Relaxed structures: F-43m BAs(111)B on I41/amd HfSiO4(100)

8 cells of BAs(111)B on 2 of HfSiO4(100), with [10-1] along [010]; the film is strained by +1.8% and −3.0% in the plane and +0.3% along its normal. The learned potential PET-MAD placed the film on the substrate, for up to three pairs of terminations. DFT then relaxed up to 6 Å on each side of the interface, with the rest of the substrate held and the rest of the film rigid, and the same atoms of each slab alone.

The strained slab of F-43m BAs(111)B alone (64 As and 64 B atoms), relaxed in r2SCAN+rVV10:
128
Lattice="0 6.557 0 -11.925 0 0 0 0 33.6" pbc="T T F"
B -10.654 0.002 6.623
B -4.691 3.279 6.622
As -6.657 0 7.087
As -0.695 3.279 7.087
As -0.65 0.001 7.368
As -9.655 1.631 7.357
As -3.693 1.649 7.357
As -6.612 3.279 7.367
As -9.656 4.928 7.358
As -3.693 4.909 7.356
B -4.79 0.001 8.002
B -7.61 1.56 7.998
B -1.649 1.72 7.998
B -10.753 3.28 8.003
B -1.648 4.839 7.998
B -7.611 4.997 7.998
B -10.629 0.001 8.348
B -4.666 3.279 8.347
As -4.7 0.002 10.104
As -7.675 1.642 10.104
As -1.713 1.64 10.104
As -10.662 3.28 10.104
As -7.675 4.919 10.104
As -1.712 4.92 10.104
As -10.652 0.002 10.293
As -4.689 3.28 10.293
B -2.728 0.002 10.815
B -5.72 1.62 10.849
B -11.683 1.663 10.849
B -8.691 3.281 10.815
B -11.682 4.898 10.849
B -5.72 4.941 10.849
B -8.661 0.002 10.851
B -2.698 3.281 10.851
As -8.696 0.004 12.91
As -2.733 0.004 12.91
As -11.677 1.643 12.91
As -5.715 1.643 12.91
As -8.696 3.282 12.91
As -2.733 3.282 12.91
As -11.677 4.921 12.91
As -5.715 4.921 12.91
B -6.726 0.004 13.607
B -0.763 0.004 13.607
B -9.707 1.643 13.607
B -3.744 1.643 13.607
B -6.726 3.282 13.607
B -0.763 3.282 13.607
B -9.707 4.922 13.607
B -3.744 4.922 13.607
As -6.708 0.004 15.678
As -0.746 0.004 15.678
As -9.69 1.643 15.678
As -3.727 1.643 15.678
As -6.708 3.282 15.678
As -0.746 3.282 15.678
As -9.69 4.921 15.678
As -3.727 4.921 15.678
B -10.7 0.004 16.375
B -4.738 0.004 16.375
B -7.719 1.643 16.375
B -1.757 1.643 16.375
B -10.7 3.282 16.375
B -4.738 3.282 16.375
B -7.719 4.922 16.375
B -1.757 4.922 16.375
As -10.684 0.004 18.446
As -4.721 0.004 18.446
As -7.702 1.643 18.446
As -1.74 1.643 18.446
As -10.684 3.282 18.446
As -4.721 3.282 18.446
As -7.702 4.921 18.446
As -1.74 4.921 18.446
B -8.713 0.004 19.142
B -2.751 0.004 19.142
B -11.694 1.643 19.142
B -5.732 1.643 19.142
B -8.713 3.282 19.142
B -2.751 3.282 19.142
B -11.694 4.922 19.142
B -5.732 4.922 19.142
As -8.696 0.004 21.213
As -2.733 0.004 21.213
As -11.677 1.643 21.213
As -5.715 1.643 21.213
As -8.696 3.282 21.213
As -2.733 3.282 21.213
As -11.677 4.921 21.213
As -5.715 4.921 21.213
B -6.726 0.004 21.91
B -0.763 0.004 21.91
B -9.707 1.643 21.91
B -3.744 1.643 21.91
B -6.726 3.282 21.91
B -0.763 3.282 21.91
B -9.707 4.922 21.91
B -3.744 4.922 21.91
As -6.729 0.014 23.968
As -0.766 0.001 23.967
As -9.716 1.647 23.981
As -3.749 1.647 23.96
As -6.729 3.279 23.967
As -0.766 3.293 23.968
As -9.711 4.926 23.96
As -3.753 4.925 23.981
B -1.779 1.646 24.619
B -7.742 4.925 24.619
B -4.768 0.019 24.674
B -7.743 1.646 24.676
B -10.73 3.297 24.674
B -4.768 3.275 24.675
B -1.781 4.925 24.676
B -10.731 6.553 24.675
As -4.815 0.15 26.81
As -7.632 1.648 26.844
As -1.787 1.65 26.766
As -4.818 3.142 26.811
As -10.777 3.429 26.81
As -7.749 4.928 26.766
As -1.669 4.926 26.844
As -10.781 6.421 26.811
B -8.802 0.074 26.966
B -11.675 1.648 26.986
B -8.8 3.223 26.965
B -2.84 3.352 26.966
B -5.712 4.926 26.986
B -2.838 6.502 26.965

The interface (64 As, 64 B, 24 Hf, 96 O and 24 Si atoms), relaxed in r2SCAN+rVV10:
272
Lattice="0 6.557 0 -11.925 0 0 0 0 56" pbc="T T F"
O -6.214 0.001 6.89
O -0.252 0.001 6.89
O -7.203 3.277 6.89
O -1.241 3.277 6.89
O -8.563 1.182 7.943
O -2.6 1.182 7.943
O -10.816 2.094 7.941
O -4.853 2.094 7.941
Si -5.999 3.277 7.946
Si -0.037 3.277 7.946
O -10.817 4.462 7.94
O -4.854 4.462 7.94
O -8.564 5.371 7.941
O -2.601 5.371 7.941
Si -7.418 6.555 7.947
Si -1.455 6.555 7.947
Hf -8.875 3.277 8.123
Hf -2.912 3.277 8.123
Hf -10.506 6.556 8.123
Hf -4.543 6.556 8.123
O -6.978 3.279 9.295
O -1.015 3.279 9.295
O -6.438 6.555 9.295
O -0.475 6.555 9.295
O -9.338 3.279 10.142
O -3.375 3.279 10.142
O -10.043 6.555 10.143
O -4.08 6.555 10.143
Hf -5.984 0 11.346
Hf -0.022 0 11.346
Hf -7.432 3.279 11.346
Hf -1.469 3.279 11.346
O -7.882 1.214 11.358
O -1.919 1.214 11.358
O -11.498 2.063 11.359
O -5.535 2.063 11.359
Si -10.425 3.277 11.355
Si -4.463 3.277 11.355
O -11.497 4.492 11.359
O -5.534 4.492 11.359
O -7.881 5.342 11.358
O -1.919 5.342 11.358
Si -8.953 6.556 11.355
Si -2.991 6.556 11.355
O -10.021 0 12.57
O -4.058 0 12.57
O -9.358 3.279 12.57
O -3.395 3.279 12.57
O -6.376 0 13.422
O -0.414 0 13.422
O -7.039 3.279 13.422
O -1.077 3.279 13.422
Hf -10.434 0 14.635
Si -7.453 0 14.635
Hf -4.472 0 14.635
Si -1.491 0 14.635
O -8.53 1.213 14.635
O -2.567 1.213 14.635
O -10.848 2.065 14.635
O -4.886 2.065 14.635
Hf -8.944 3.279 14.635
Si -5.963 3.279 14.635
Hf -2.981 3.279 14.635
Si 0 3.279 14.635
O -10.848 4.492 14.635
O -4.886 4.492 14.635
O -8.53 5.344 14.635
O -2.567 5.344 14.635
O -6.376 0 15.848
O -0.414 0 15.848
O -7.039 3.279 15.848
O -1.077 3.279 15.848
O -10.021 0 16.7
O -4.058 0 16.7
O -9.358 3.279 16.7
O -3.395 3.279 16.7
Si -8.944 0 17.914
Hf -5.963 0 17.914
Si -2.981 0 17.914
Hf 0 0 17.914
O -7.867 1.213 17.914
O -1.904 1.213 17.914
O -11.511 2.065 17.914
O -5.549 2.065 17.914
Si -10.434 3.279 17.914
Hf -7.453 3.279 17.914
Si -4.472 3.279 17.914
Hf -1.491 3.279 17.914
O -11.511 4.492 17.914
O -5.549 4.492 17.914
O -7.867 5.344 17.914
O -1.904 5.344 17.914
O -10.021 0 19.127
O -4.058 0 19.127
O -9.358 3.279 19.127
O -3.395 3.279 19.127
O -6.376 0 19.979
O -0.414 0 19.979
O -7.039 3.279 19.979
O -1.077 3.279 19.979
Hf -10.434 0.003 21.189
Si -7.454 0.002 21.187
Hf -4.462 0.002 21.198
Si -1.481 0.006 21.202
O -8.518 1.222 21.179
O -2.567 1.211 21.203
O -10.849 2.075 21.208
O -4.897 2.06 21.187
Hf -8.954 3.28 21.2
Si -5.96 3.281 21.184
Hf -2.983 3.281 21.196
Si -0.008 3.283 21.2
O -10.848 4.49 21.201
O -4.894 4.499 21.178
O -8.517 5.338 21.185
O -2.565 5.354 21.211
O -0.394 0.012 22.404
O -7.031 3.281 22.409
O -1.093 3.288 22.403
O -6.38 6.554 22.411
O -9.973 0 23.204
O -3.441 3.283 23.219
O -9.34 3.271 23.32
O -4.079 6.549 23.317
O -7.851 1.192 24.428
Hf -7.425 3.264 24.447
O -1.947 1.201 24.453
O -5.533 2.05 24.527
O -11.575 2.062 24.484
Si -10.456 3.227 24.504
Si -4.436 3.272 24.519
Hf -1.546 3.259 24.47
O -11.467 4.477 24.459
O -5.559 4.471 24.462
O -7.87 5.327 24.519
O -1.838 5.341 24.463
Hf -11.856 6.536 24.471
Si -8.969 6.546 24.492
Hf -5.988 6.543 24.455
Si -2.954 6.506 24.489
O -10.09 0.006 25.622
O -3.303 3.293 25.642
O -9.395 3.019 25.75
O -4.017 6.309 25.743
As -0.759 0.37 27.227
As -6.786 0.503 27.234
As -6.801 3.664 27.235
As -0.9 3.765 27.232
As -9.674 2.268 27.514
As -3.761 5.567 27.492
B -1.76 5.401 28.127
B -7.718 2.112 28.162
B -11.211 1.163 28.327
B -0.953 2.09 28.322
B -5.26 4.432 28.288
B -6.914 5.376 28.335
B -11.229 3.157 28.363
B -5.284 6.416 28.426
As -7.792 2.113 30.229
As -1.759 2.103 30.239
As -4.821 3.79 30.242
As -7.724 5.385 30.248
As -1.841 5.399 30.209
As -10.775 0.526 30.262
As -4.858 0.456 30.319
As -10.823 3.748 30.287
B -8.786 0.469 30.915
B -2.842 0.481 30.913
B -5.834 2.133 30.931
B -2.827 3.746 30.899
B -8.809 3.76 30.906
B -11.799 5.42 30.92
B -11.777 2.121 31.064
B -5.816 5.382 31.069
As -8.809 0.485 33.028
As -2.846 0.485 33.028
As -11.79 2.124 33.028
As -5.828 2.124 33.028
As -8.809 3.763 33.028
As -2.846 3.763 33.028
As -11.79 5.402 33.028
As -5.828 5.402 33.028
B -6.838 0.485 33.725
B -0.876 0.485 33.725
B -9.82 2.124 33.725
B -3.857 2.124 33.725
B -6.838 3.764 33.725
B -0.876 3.764 33.725
B -9.82 5.403 33.725
B -3.857 5.403 33.725
As -6.821 0.485 35.796
As -0.859 0.485 35.796
As -9.803 2.124 35.796
As -3.84 2.124 35.796
As -6.821 3.763 35.796
As -0.859 3.763 35.796
As -9.803 5.402 35.796
As -3.84 5.402 35.796
B -10.813 0.485 36.492
B -4.851 0.485 36.492
B -7.832 2.124 36.492
B -1.87 2.124 36.492
B -10.813 3.764 36.492
B -4.851 3.764 36.492
B -7.832 5.403 36.492
B -1.87 5.403 36.492
As -10.796 0.485 38.563
As -4.834 0.485 38.563
As -7.815 2.124 38.563
As -1.853 2.124 38.563
As -10.796 3.763 38.563
As -4.834 3.763 38.563
As -7.815 5.402 38.563
As -1.853 5.402 38.563
B -8.826 0.485 39.26
B -2.863 0.485 39.26
B -11.807 2.124 39.26
B -5.845 2.124 39.26
B -8.826 3.764 39.26
B -2.863 3.764 39.26
B -11.807 5.403 39.26
B -5.845 5.403 39.26
As -8.809 0.485 41.331
As -2.846 0.485 41.331
As -11.79 2.124 41.331
As -5.828 2.124 41.331
As -8.809 3.763 41.331
As -2.846 3.763 41.331
As -11.79 5.402 41.331
As -5.828 5.402 41.331
B -6.838 0.485 42.028
B -0.876 0.485 42.028
B -9.82 2.124 42.028
B -3.857 2.124 42.028
B -6.838 3.764 42.028
B -0.876 3.764 42.028
B -9.82 5.403 42.028
B -3.857 5.403 42.028
As -6.841 0.489 44.137
As -0.92 0.489 44.084
As -3.849 2.1 44.081
As -9.81 2.156 44.082
As -6.883 3.767 44.084
As -0.879 3.768 44.137
As -9.811 5.378 44.081
As -3.848 5.434 44.082
B -10.848 0.488 44.517
B -4.886 3.767 44.517
B -4.889 0.488 44.856
B -7.853 2.113 44.856
B -1.891 2.143 44.855
B -10.851 3.767 44.856
B -7.854 5.421 44.855
B -1.89 5.392 44.856
As -10.857 0.492 46.468
As -4.894 3.77 46.468
As -4.896 0.493 47.066
As -7.858 2.103 47.073
As -1.896 2.159 47.071
As -10.859 3.772 47.066
As -7.858 5.438 47.071
As -1.896 5.381 47.073
B -2.915 0.491 47.265
B -8.877 3.77 47.265
B -9.136 0.49 47.571
B -11.73 1.94 47.58
B -5.768 2.323 47.582
B -3.173 3.769 47.571
B -5.768 5.218 47.58
B -11.731 5.601 47.582
As -10.865 0.493 49.107
As -4.903 3.772 49.107

The strained slab of F-43m BAs(111)B alone (64 As and 64 B atoms), relaxed in r2SCAN+rVV10:
128
Lattice="0 6.557 0 -11.925 0 0 0 0 35.84" pbc="T T F"
As -6.817 0.546 6.872
As -0.852 0.478 6.87
As -9.765 2.151 6.884
As -6.817 3.756 6.873
As -0.852 3.824 6.87
As -3.802 5.43 6.891
B -7.837 2.151 7.89
B -1.871 5.429 7.888
B -11.235 1.264 8.155
B -0.846 2.151 8.188
B -11.235 3.038 8.155
B -5.276 4.543 8.158
B -6.811 5.43 8.189
B -5.276 6.317 8.158
As -10.795 0.547 10.044
As -4.831 0.477 10.046
As -7.798 2.151 9.957
As -10.795 3.755 10.044
As -4.832 3.825 10.046
As -1.835 5.429 9.956
As -1.748 2.151 10.052
As -7.712 5.429 10.054
B -8.793 0.514 10.688
B -2.828 0.51 10.688
B -5.837 2.151 10.691
B -8.793 3.788 10.688
B -2.829 3.792 10.688
B -11.8 5.43 10.691
B -11.764 2.151 10.861
B -5.802 5.43 10.861
As -8.803 0.512 12.809
As -2.84 0.512 12.809
As -11.784 2.151 12.809
As -5.822 2.151 12.809
As -8.803 3.79 12.809
As -2.84 3.79 12.809
As -11.784 5.429 12.809
As -5.822 5.429 12.809
B -6.832 0.512 13.506
B -0.87 0.512 13.506
B -9.814 2.151 13.506
B -3.851 2.151 13.506
B -6.832 3.791 13.506
B -0.87 3.791 13.506
B -9.814 5.43 13.506
B -3.851 5.43 13.506
As -6.815 0.512 15.577
As -0.853 0.512 15.577
As -9.797 2.151 15.577
As -3.834 2.151 15.577
As -6.815 3.79 15.577
As -0.853 3.79 15.577
As -9.797 5.429 15.577
As -3.834 5.429 15.577
B -10.807 0.512 16.273
B -4.845 0.512 16.273
B -7.826 2.151 16.273
B -1.864 2.151 16.273
B -10.807 3.791 16.273
B -4.845 3.791 16.273
B -7.826 5.43 16.273
B -1.864 5.43 16.273
As -10.79 0.512 18.345
As -4.828 0.512 18.345
As -7.809 2.151 18.345
As -1.847 2.151 18.345
As -10.79 3.79 18.345
As -4.828 3.79 18.345
As -7.809 5.429 18.345
As -1.847 5.429 18.345
B -8.82 0.512 19.041
B -2.857 0.512 19.041
B -11.801 2.151 19.041
B -5.839 2.151 19.041
B -8.82 3.791 19.041
B -2.857 3.791 19.041
B -11.801 5.43 19.041
B -5.839 5.43 19.041
As -8.803 0.512 21.112
As -2.84 0.512 21.112
As -11.784 2.151 21.112
As -5.822 2.151 21.112
As -8.803 3.79 21.112
As -2.84 3.79 21.112
As -11.784 5.429 21.112
As -5.822 5.429 21.112
B -6.832 0.512 21.809
B -0.87 0.512 21.809
B -9.814 2.151 21.809
B -3.851 2.151 21.809
B -6.832 3.791 21.809
B -0.87 3.791 21.809
B -9.814 5.43 21.809
B -3.851 5.43 21.809
As -6.836 0.516 23.918
As -0.914 0.516 23.866
As -3.843 2.127 23.862
As -9.805 2.183 23.863
As -6.877 3.794 23.866
As -0.873 3.795 23.918
As -9.806 5.405 23.862
As -3.842 5.461 23.863
B -10.843 0.515 24.298
B -4.88 3.794 24.298
B -4.883 0.515 24.637
B -7.847 2.14 24.637
B -1.885 2.17 24.636
B -10.846 3.794 24.637
B -7.848 5.448 24.636
B -1.884 5.419 24.637
As -10.851 0.519 26.248
As -4.888 3.797 26.248
As -4.891 0.52 26.847
As -10.853 3.799 26.847
As -7.852 2.13 26.854
As -1.89 2.187 26.852
As -1.89 5.408 26.854
As -7.852 5.465 26.852
B -2.909 0.518 27.046
B -8.871 3.797 27.046
B -9.13 0.518 27.352
B -11.725 1.967 27.36
B -5.762 2.35 27.363
B -3.167 3.796 27.352
B -5.762 5.246 27.36
B -11.725 5.628 27.363
As -10.859 0.52 28.888
As -4.897 3.799 28.888
